Relaxed structures: P213 RuGe(110) on Pnma ScAlO3(100)

1 cell of RuGe(110) on 1 of ScAlO3(100), with [001] along [001]; the film is strained by +4.9% and +1.7% in the plane and −2.1% along its normal. The learned potential PET-MAD placed the film on the substrate, for up to three pairs of terminations. DFT then relaxed up to 6 Å on each side of the interface, with the rest of the substrate held and the rest of the film rigid, and the same atoms of each slab alone.

The interface (14 Al, 28 Ge, 42 O, 28 Ru and 14 Sc atoms), relaxed in r2SCAN+rVV10:
126
Lattice="4.9255 0 0 0 7.1831 0 0 0 56" pbc="T T F"
O 3.264 0.16 7.14
O 3.263 3.433 7.14
O 0.538 1.796 7.672
Sc 2.614 5.389 7.74
Al 4.822 0.117 8.091
Sc 2.485 1.797 8.142
Al 4.822 3.475 8.091
O 4.576 5.387 8.064
O 1.48 4.022 8.976
O 1.48 6.753 8.977
O 4.004 0.423 9.66
O 4.003 3.168 9.658
Sc 0.152 5.387 10.227
O 1.853 1.795 10.325
Al 2.45 0.029 10.58
Al 2.449 3.563 10.58
O 3.044 5.386 10.754
Sc 4.826 1.796 10.988
O 0.958 4.037 11.623
O 0.96 6.739 11.623
O 3.404 0.435 12.188
O 3.404 3.157 12.188
Sc 2.359 5.387 12.841
O 0.585 1.796 12.981
Al 0 0 13.206
Al 0 3.592 13.206
O 4.34 5.387 13.431
Sc 2.567 1.796 13.571
O 1.522 4.026 14.224
O 1.522 6.748 14.224
O 3.984 0.435 14.8
O 3.984 3.157 14.8
Sc 0.104 5.387 15.453
O 1.878 1.796 15.593
Al 2.463 0 15.818
Al 2.463 3.592 15.818
O 3.048 5.387 16.043
Sc 4.822 1.796 16.183
O 0.941 4.026 16.836
O 0.941 6.748 16.836
O 3.404 0.435 17.412
O 3.404 3.157 17.412
Sc 2.359 5.387 18.065
O 0.585 1.796 18.205
Al 0 0 18.43
Al 0 3.592 18.43
O 4.34 5.387 18.655
Sc 2.567 1.796 18.795
O 1.522 4.026 19.448
O 1.522 6.748 19.448
O 3.984 0.45 20.033
O 3.971 3.149 20.022
Sc 0.105 5.381 20.654
O 1.868 1.794 20.839
Al 2.456 3.589 21.046
Al 2.477 0.005 21.051
O 3.058 5.386 21.266
Sc 4.796 1.823 21.444
O 0.902 3.993 22.003
O 0.954 6.74 22.01
O 3.424 0.461 22.683
O 3.402 3.165 22.666
Sc 2.42 5.369 23.302
O 0.449 1.77 23.55
Al 0.009 3.691 23.626
Al 0.077 7.089 23.553
O 4.337 5.432 23.872
Sc 2.403 1.839 24.091
O 1.603 3.872 24.469
O 1.656 6.91 24.535
Ge 3.728 3.292 26.11
Ge 2.225 6.462 26.401
Ru 1.254 4.139 26.606
Ru 2.663 1.459 27.418
Ru 4.816 6.705 27.369
Ge 0.274 1.972 27.963
Ru 3.823 4.13 28.322
Ge 1.085 5.074 28.83
Ge 3.453 6.851 29.308
Ru 1.209 0.577 29.877
Ge 2.676 2.593 29.876
Ru 0.029 3.257 30.767
Ru 2.513 5.023 30.763
Ru 3.703 0.528 31.576
Ge 0.228 5.713 31.563
Ge 1.004 1.468 32.145
Ge 3.469 3.231 32.667
Ru 1.241 4.172 33.237
Ge 2.688 6.173 33.252
Ru 2.483 1.424 34.077
Ru 0.021 6.869 34.091
Ge 0.228 2.122 34.916
Ru 3.703 4.119 34.929
Ge 1.004 5.059 35.499
Ge 3.469 6.823 36.021
Ru 1.241 0.581 36.59
Ge 2.688 2.581 36.605
Ru 0.021 3.278 37.445
Ru 2.483 5.016 37.43
Ru 3.703 0.528 38.283
Ge 0.228 5.713 38.269
Ge 1.004 1.468 38.852
Ge 3.469 3.231 39.374
Ru 1.241 4.172 39.944
Ge 2.688 6.173 39.959
Ru 2.483 1.424 40.784
Ru 0.021 6.869 40.798
Ge 0.228 2.122 41.623
Ru 3.703 4.119 41.636
Ge 1.004 5.059 42.206
Ge 3.469 6.823 42.728
Ru 1.241 0.581 43.297
Ge 2.688 2.581 43.312
Ru 0.036 3.278 44.12
Ru 2.48 5.038 44.124
Ru 3.678 0.534 45.003
Ge 0.22 5.737 44.998
Ge 1.013 1.455 45.569
Ge 3.494 3.358 46.02
Ru 1.254 4.165 46.605
Ge 2.681 6.318 46.946
Ru 2.475 1.629 47.477
Ru 0.127 6.872 47.455
Ge 0.055 2.075 48.224
Ru 3.69 4.197 48.254
Ge 1.089 4.989 48.866

The strained slab of P213 RuGe(110) alone (28 Ge and 28 Ru atoms), relaxed in r2SCAN+rVV10:
56
Lattice="4.9255 0 0 0 7.1831 0 0 0 36" pbc="T T F"
Ge 3.445 3.225 6.572
Ru 1.215 4.115 7.246
Ge 2.533 6.203 7.159
Ru 2.593 1.363 8.025
Ru 0.024 6.668 8.002
Ge 0.208 1.967 8.435
Ru 3.713 4.091 8.829
Ge 1.008 4.952 9.442
Ge 3.43 6.83 9.863
Ru 1.178 0.604 10.441
Ge 2.659 2.574 10.435
Ru 4.918 3.275 11.327
Ru 2.47 5.037 11.333
Ru 3.663 0.547 12.139
Ge 0.188 5.732 12.126
Ge 0.964 1.487 12.709
Ge 3.43 3.25 13.23
Ru 1.202 4.191 13.8
Ge 2.648 6.192 13.815
Ru 2.444 1.444 14.64
Ru 4.907 6.889 14.654
Ge 0.188 2.141 15.479
Ru 3.663 4.138 15.492
Ge 0.964 5.079 16.062
Ge 3.43 6.842 16.584
Ru 1.202 0.6 17.153
Ge 2.648 2.6 17.168
Ru 4.907 3.297 18.008
Ru 2.444 5.035 17.993
Ru 3.663 0.547 18.846
Ge 0.188 5.732 18.832
Ge 0.964 1.487 19.416
Ge 3.43 3.25 19.937
Ru 1.202 4.191 20.506
Ge 2.648 6.192 20.522
Ru 2.444 1.444 21.347
Ru 4.907 6.889 21.361
Ge 0.188 2.141 22.186
Ru 3.663 4.138 22.199
Ge 0.964 5.079 22.769
Ge 3.43 6.842 23.291
Ru 1.202 0.6 23.86
Ge 2.648 2.6 23.875
Ru 4.922 3.297 24.683
Ru 2.44 5.057 24.687
Ru 3.639 0.553 25.566
Ge 0.18 5.756 25.561
Ge 0.973 1.474 26.132
Ge 3.455 3.377 26.583
Ru 1.214 4.184 27.168
Ge 2.642 6.337 27.509
Ru 2.435 1.648 28.04
Ru 0.087 6.891 28.018
Ge 0.015 2.094 28.787
Ru 3.65 4.216 28.817
Ge 1.049 5.008 29.429
